Relaxed surfaces of BaCo2Ge2 (I4/mmm)

Miller indices refer to the conventional cell with roughly a = 4.1 Å, c = 11.8 Å. A slab's termination, or an adsorbate's site, needn't be the most stable one. Unless it was free, the lattice is the bulk crystal's, which may come from another functional.

A (001) slab with Ba2 beyond the crystal's formula (6 Ba, 8 Co and 8 Ge atoms), relaxed in r2SCAN:
22
Lattice="5.8562 0 0 0 5.779 0 0 0 27.7422" pbc="T T F"
Ba 0 0 8.126
Ba 2.928 2.89 8.126
Ge 2.928 0 9.662
Ge 0 2.89 9.662
Co 1.464 1.445 10.864
Co 4.392 1.445 10.864
Co 1.464 4.334 10.864
Co 4.392 4.334 10.864
Ge 0 0 11.995
Ge 2.928 2.89 11.995
Ba 2.928 0 13.871
Ba 0 2.89 13.871
Ge 0 0 15.748
Ge 2.928 2.89 15.748
Co 1.464 1.445 16.879
Co 4.392 1.445 16.879
Co 1.464 4.334 16.879
Co 4.392 4.334 16.879
Ge 2.928 0 18.08
Ge 0 2.89 18.08
Ba 0 0 19.616
Ba 2.928 2.89 19.616

A (001) slab with Ba2 beyond the crystal's formula (10 Ba, 16 Co and 16 Ge atoms, net moment 1 μB), relaxed in r2SCAN:
42
Lattice="5.779 0 0 0 11.7124 0 0 0 27.7422" pbc="T T F"
Ba 2.89 3.102 8.145
Ba 2.89 8.612 8.147
Ba 0 11.711 8.119
Ge 2.89 0 9.61
Ge 0 2.954 9.657
Ge 0 8.758 9.657
Ge 2.89 5.856 9.798
Co 1.449 1.465 10.827
Co 4.33 1.465 10.827
Co 1.449 10.247 10.827
Co 4.33 10.247 10.827
Co 1.427 4.385 10.904
Co 4.352 4.385 10.904
Co 1.428 7.327 10.904
Co 4.351 7.327 10.904
Ge 0 0.001 11.95
Ge 2.89 2.912 11.987
Ge 0 5.856 12.017
Ge 2.89 8.801 11.987
Ba 2.89 0 13.858
Ba 0 2.928 13.871
Ba 2.89 5.856 13.884
Ba 0 8.784 13.871
Ge 0 0 15.725
Ge 2.89 2.945 15.756
Ge 0 5.857 15.792
Ge 2.89 8.768 15.755
Co 1.428 1.47 16.838
Co 4.351 1.47 16.838
Co 1.427 10.241 16.838
Co 4.352 10.241 16.838
Co 1.449 4.391 16.915
Co 4.33 4.391 16.915
Co 1.449 7.322 16.915
Co 4.33 7.322 16.915
Ge 2.89 -0.001 17.944
Ge 0 2.902 18.085
Ge 2.89 5.856 18.132
Ge 0 8.81 18.086
Ba 2.89 2.756 19.595
Ba 0 5.855 19.623
Ba 2.89 8.958 19.597

A (001) slab with Ba2Ge2 beyond the crystal's formula (10 Ba, 16 Co and 18 Ge atoms, net moment 1.3 μB), relaxed in r2SCAN:
44
Lattice="5.779 0 0 0 11.7124 0 0 0 27.7422" pbc="T T F"
Ba 0 0 8.123
Ba 2.89 3.167 8.127
Ba 2.89 8.551 8.127
Ge 0 5.858 9.181
Ge 2.89 0 9.627
Ge 0 2.924 9.681
Ge 0 8.785 9.693
Ge 2.89 5.857 9.812
Co 1.464 1.469 10.862
Co 4.315 1.469 10.862
Co 1.376 4.427 10.9
Co 4.403 4.427 10.9
Co 1.378 7.281 10.904
Co 4.401 7.281 10.904
Co 1.466 10.246 10.863
Co 4.313 10.246 10.863
Ge 2.89 2.987 11.945
Ge 2.89 8.723 11.947
Ge 0 0.001 11.979
Ge 0 5.854 12.144
Ba 2.89 0 13.848
Ba 0 2.927 13.873
Ba 2.89 5.856 13.894
Ba 0 8.784 13.869
Ge 0 11.71 15.598
Ge 2.89 2.867 15.796
Ge 0 5.857 15.764
Ge 2.89 8.843 15.798
Co 1.378 1.425 16.839
Co 4.401 1.425 16.839
Co 1.376 10.283 16.843
Co 4.403 10.283 16.843
Co 1.466 4.39 16.879
Co 4.313 4.39 16.879
Co 1.464 7.325 16.88
Co 4.315 7.325 16.88
Ge 2.89 0 17.93
Ge 0 2.929 18.049
Ge 2.89 5.857 18.115
Ge 0 8.78 18.061
Ge 0 0.002 18.561
Ba 2.89 2.695 19.616
Ba 0 5.856 19.619
Ba 2.89 9.024 19.616

A (001) slab (4 Ba, 8 Co and 8 Ge atoms), relaxed in r2SCAN:
20
Lattice="5.8562 0 0 0 5.779 0 0 0 27.7422" pbc="T T F"
Ba 2.928 2.89 8.206
Ge 2.928 0 9.701
Ge 0 2.89 9.733
Co 1.463 1.441 10.877
Co 4.393 1.441 10.877
Co 1.463 4.338 10.877
Co 4.393 4.338 10.877
Ge 0 0 11.983
Ge 2.928 2.89 12
Ba 2.929 0 13.871
Ba 0 2.89 13.871
Ge 2.928 2.89 15.742
Ge 0 0 15.76
Co 1.463 1.441 16.866
Co 4.393 1.441 16.865
Co 1.463 4.338 16.866
Co 4.393 4.338 16.865
Ge 2.928 0 18.041
Ge 0 2.89 18.009
Ba 2.928 2.89 19.536

A (001) slab with Ge2 beyond the crystal's formula (4 Ba, 8 Co and 10 Ge atoms), relaxed in r2SCAN:
22
Lattice="5.8562 0 0 0 5.779 0 0 0 27.7422" pbc="T T F"
Ba 2.928 2.89 8.174
Ge 0.001 0 9.189
Ge 2.928 0 9.74
Ge 0 2.89 9.704
Co 1.418 1.412 10.898
Co 4.438 1.412 10.899
Co 1.418 4.367 10.898
Co 4.438 4.367 10.899
Ge 2.928 2.89 11.911
Ge 0.001 0 12.128
Ba 2.928 0 13.871
Ba 0 2.89 13.871
Ge 0.001 0 15.615
Ge 2.928 2.89 15.831
Co 1.418 1.412 16.844
Co 4.438 1.412 16.843
Co 1.418 4.367 16.844
Co 4.438 4.367 16.843
Ge 2.928 0 18.002
Ge 0 2.89 18.038
Ge 0.001 0 18.553
Ba 2.928 2.89 19.568

A (001) slab with Ba2Co2 beyond the crystal's formula (10 Ba, 18 Co and 16 Ge atoms, net moment 5.6 μB), relaxed in r2SCAN:
44
Lattice="5.779 0 0 0 11.7124 0 0 0 27.7422" pbc="T T F"
Ba 0 0.016 8.108
Ba 2.89 3.103 8.101
Ba 2.89 8.647 8.06
Ge 2.89 0.009 9.601
Ge 0 3.065 9.637
Co 0 5.657 9.56
Ge 2.89 5.902 9.648
Ge 0 8.694 9.596
Co 1.44 1.509 10.789
Co 4.339 1.509 10.789
Co 1.441 10.223 10.787
Co 4.338 10.223 10.787
Co 1.536 4.419 10.904
Co 4.243 4.419 10.904
Co 1.44 7.313 10.891
Co 4.339 7.313 10.891
Ge 0 0.006 11.898
Ge 2.89 2.884 12.045
Ge 2.89 8.788 11.977
Ge 0 5.849 12.083
Ba 2.89 11.708 13.828
Ba 0 2.933 13.874
Ba 2.89 5.852 13.915
Ba 0 8.789 13.868
Ge 2.89 8.741 15.697
Ge 0 11.705 15.659
Ge 2.89 2.932 15.766
Ge 0 5.862 15.844
Co 1.536 10.275 16.838
Co 4.243 10.275 16.838
Co 1.44 1.457 16.852
Co 4.339 1.457 16.852
Co 1.441 4.367 16.955
Co 4.338 4.367 16.955
Co 1.44 7.365 16.953
Co 4.339 7.365 16.953
Ge 2.89 0.046 18.095
Ge 0 2.838 18.147
Ge 2.89 5.865 18.141
Ge 0 8.921 18.105
Co 0 11.513 18.182
Ba 0 5.872 19.635
Ba 2.89 8.959 19.641
Ba 2.89 2.791 19.682
